Relaxed structures: SrRu2SiP

In SrRu2SiP, a fraction x of the P atoms was replaced by As. Every composition used one cell of 10 atoms with 2 of these sites, and the atoms and the lattice relaxed.

SrRu2SiP (started in I4mm), relaxed in LDA (VASP):
{"group": "Fmm2", "cell": {"a": 5.803, "b": 5.805, "c": 10.067}, "sites": [["P", "4a", 0, 0, 0.362], ["Ru", "8b", 0.25, 0.25, 0.2564], ["Si", "4a", 0, 0, 0.6426], ["Sr", "4a", 0, 0, 0.0018]]}

SrRu2SiP (I4mm), relaxed in LAK (VASP):
{"group": "I4mm", "cell": {"a": 4.187, "c": 10.571}, "sites": [["P", "2a", 0, 0, 0.6442], ["Ru", "4b", 0, 0.5, 0.2444], ["Si", "2a", 0, 0, 0.3498], ["Sr", "2a", 0, 0, 0.9979]]}

SrRu2SiP (started in I4mm), relaxed in MS1 (VASP):
{"group": "Fmm2", "cell": {"a": 5.855, "b": 5.859, "c": 10.521}, "sites": [["P", "4a", 0, 0, 0.3567], ["Ru", "8b", 0.25, 0.25, 0.2558], ["Si", "4a", 0, 0, 0.6492], ["Sr", "4a", 0, 0, 0.0016]]}

SrRu2SiP (started in I4mm), relaxed in HISS (our DFT code):
{"group": "Fmm2", "cell": {"a": 5.848, "b": 5.851, "c": 10.334}, "sites": [["P", "4a", 0, 0, 0.3513], ["Ru", "8b", 0.25, 0.25, 0.2563], ["Si", "4a", 0, 0, 0.6532], ["Sr", "4a", 0, 0, 0.0021]]}

SrRu2SiP (I4mm), relaxed in rev-vdW-DF2 (CP2K):
{"group": "I4mm", "cell": {"a": 4.17, "c": 10.276}, "sites": [["P", "2a", 0, 0, 0.6384], ["Ru", "4b", 0, 0.5, 0.2442], ["Si", "2a", 0, 0, 0.3561], ["Sr", "2a", 0, 0, 0.998]]}

Sr2Ru4Si2AsP (Amm2), relaxed in LDA (VASP):
{"group": "Amm2", "cell": {"a": 5.856, "b": 5.851, "c": 10.146}, "sites": [["As", "2b", 0.5, 0, 0.8727], ["P", "2a", 0, 0, 0.3577], ["Ru", "8f", 0.2461, 0.2479, 0.2537], ["Si", "2a", 0, 0, 0.6423], ["Si", "2b", 0.5, 0, 0.1469], ["Sr", "2a", 0, 0, 0.0018], ["Sr", "2b", 0.5, 0, 0.5022]]}

Sr2Ru4Si2AsP (Amm2), relaxed in LAK (VASP):
{"group": "Amm2", "cell": {"a": 5.981, "b": 5.98, "c": 10.577}, "sites": [["As", "2b", 0.5, 0, 0.1316], ["P", "2a", 0, 0, 0.6486], ["Ru", "8f", 0.2466, 0.2472, 0.747], ["Si", "2a", 0, 0, 0.3499], ["Si", "2b", 0.5, 0, 0.8485], ["Sr", "2a", 0, 0, 0.9976], ["Sr", "2b", 0.5, 0, 0.4971]]}

Sr2Ru4Si2AsP (Amm2), relaxed in MS1 (VASP):
{"group": "Amm2", "cell": {"a": 5.908, "b": 5.908, "c": 10.533}, "sites": [["As", "2b", 0.5, 0, 0.1326], ["P", "2a", 0, 0, 0.6468], ["Ru", "8f", 0.247, 0.2473, 0.7465], ["Si", "2a", 0, 0, 0.3506], ["Si", "2b", 0.5, 0, 0.8496], ["Sr", "2a", 0, 0, 0.9983], ["Sr", "2b", 0.5, 0, 0.4977]]}

Sr2Ru4Si2AsP (Amm2), relaxed in HISS (our DFT code):
{"group": "Amm2", "cell": {"a": 5.905, "b": 5.903, "c": 10.358}, "sites": [["As", "2b", 0.5, 0, 0.865], ["P", "2a", 0, 0, 0.3454], ["Ru", "8f", 0.2467, 0.2473, 0.2536], ["Si", "2a", 0, 0, 0.6539], ["Si", "2b", 0.5, 0, 0.1545], ["Sr", "2a", 0, 0, 0.0022], ["Sr", "2b", 0.5, 0, 0.5028]]}

Sr2Ru4Si2AsP (Amm2), relaxed in HSE06 (our DFT code):
{"group": "Amm2", "cell": {"a": 5.91, "b": 5.907, "c": 10.401}, "sites": [["As", "2b", 0.5, 0, 0.8668], ["P", "2a", 0, 0, 0.3484], ["Ru", "8f", 0.2467, 0.2474, 0.2536], ["Si", "2a", 0, 0, 0.6514], ["Si", "2b", 0.5, 0, 0.1528], ["Sr", "2a", 0, 0, 0.0021], ["Sr", "2b", 0.5, 0, 0.5026]]}

Sr2Ru4Si2AsP (Amm2), relaxed in rev-vdW-DF2 (CP2K):
{"group": "Amm2", "cell": {"a": 5.955, "b": 5.951, "c": 10.355}, "sites": [["As", "2b", 0.5, 0, 0.8734], ["P", "2a", 0, 0, 0.3571], ["Ru", "8f", 0.2457, 0.2475, 0.2529], ["Si", "2a", 0, 0, 0.6435], ["Si", "2b", 0.5, 0, 0.1481], ["Sr", "2a", 0, 0, 0.0019], ["Sr", "2b", 0.5, 0, 0.5025]]}

SrRu2SiAs (I4mm), relaxed in r2SCAN (our DFT code):
{"group": "I4mm", "cell": {"a": 4.213, "c": 10.538}, "sites": [["As", "2a", 0, 0, 0.6349], ["Ru", "4b", 0, 0.5, 0.2495], ["Si", "2a", 0, 0, 0.3489], ["Sr", "2a", 0, 0, 0.9979]]}

SrRu2SiAs (started in I4mm), relaxed in PBEsol (our DFT code) (doubtful: it relaxed to a cell whose proportions differ from the given one's by over 8%):
{"group": "Fmm2", "cell": {"a": 5.926, "b": 5.927, "c": 10.304}, "sites": [["As", "4a", 0, 0, 0.3688], ["Ru", "8b", 0.25, 0.25, 0.2508], ["Si", "4a", 0, 0, 0.6467], ["Sr", "4a", 0, 0, 0.0021]]}

SrRu2SiAs (started in I4mm), relaxed in LDA (VASP):
{"group": "Fmm2", "cell": {"a": 5.897, "b": 5.899, "c": 10.204}, "sites": [["As", "4a", 0, 0, 0.3695], ["Ru", "8b", 0.25, 0.25, 0.2509], ["Si", "4a", 0, 0, 0.6459], ["Sr", "4a", 0, 0, 0.002]]}

SrRu2SiAs (started in I4mm), relaxed in MS1 (VASP):
{"group": "Fmm2", "cell": {"a": 5.954, "b": 5.956, "c": 10.525}, "sites": [["As", "4a", 0, 0, 0.635], ["Ru", "8b", 0.25, 0.25, 0.2491], ["Si", "4a", 0, 0, 0.3498], ["Sr", "4a", 0, 0, 0.9978]]}

SrRu2SiAs (started in I4mm), relaxed in HISS (our DFT code):
{"group": "Fmm2", "cell": {"a": 5.951, "b": 5.954, "c": 10.336}, "sites": [["As", "4a", 0, 0, 0.3611], ["Ru", "8b", 0.25, 0.25, 0.2507], ["Si", "4a", 0, 0, 0.6541], ["Sr", "4a", 0, 0, 0.0025]]}

SrRu2SiAs (started in I4mm), relaxed in HSE06 (our DFT code):
{"group": "Fmm2", "cell": {"a": 5.955, "b": 5.958, "c": 10.401}, "sites": [["As", "4a", 0, 0, 0.3631], ["Ru", "8b", 0.25, 0.25, 0.2507], ["Si", "4a", 0, 0, 0.6523], ["Sr", "4a", 0, 0, 0.0024]]}

SrRu2SiAs (I4mm), relaxed in rev-vdW-DF2 (CP2K):
{"group": "I4mm", "cell": {"a": 4.244, "c": 10.416}, "sites": [["As", "2a", 0, 0, 0.6298], ["Ru", "4b", 0, 0.5, 0.2502], ["Si", "2a", 0, 0, 0.3529], ["Sr", "2a", 0, 0, 0.9976]]}
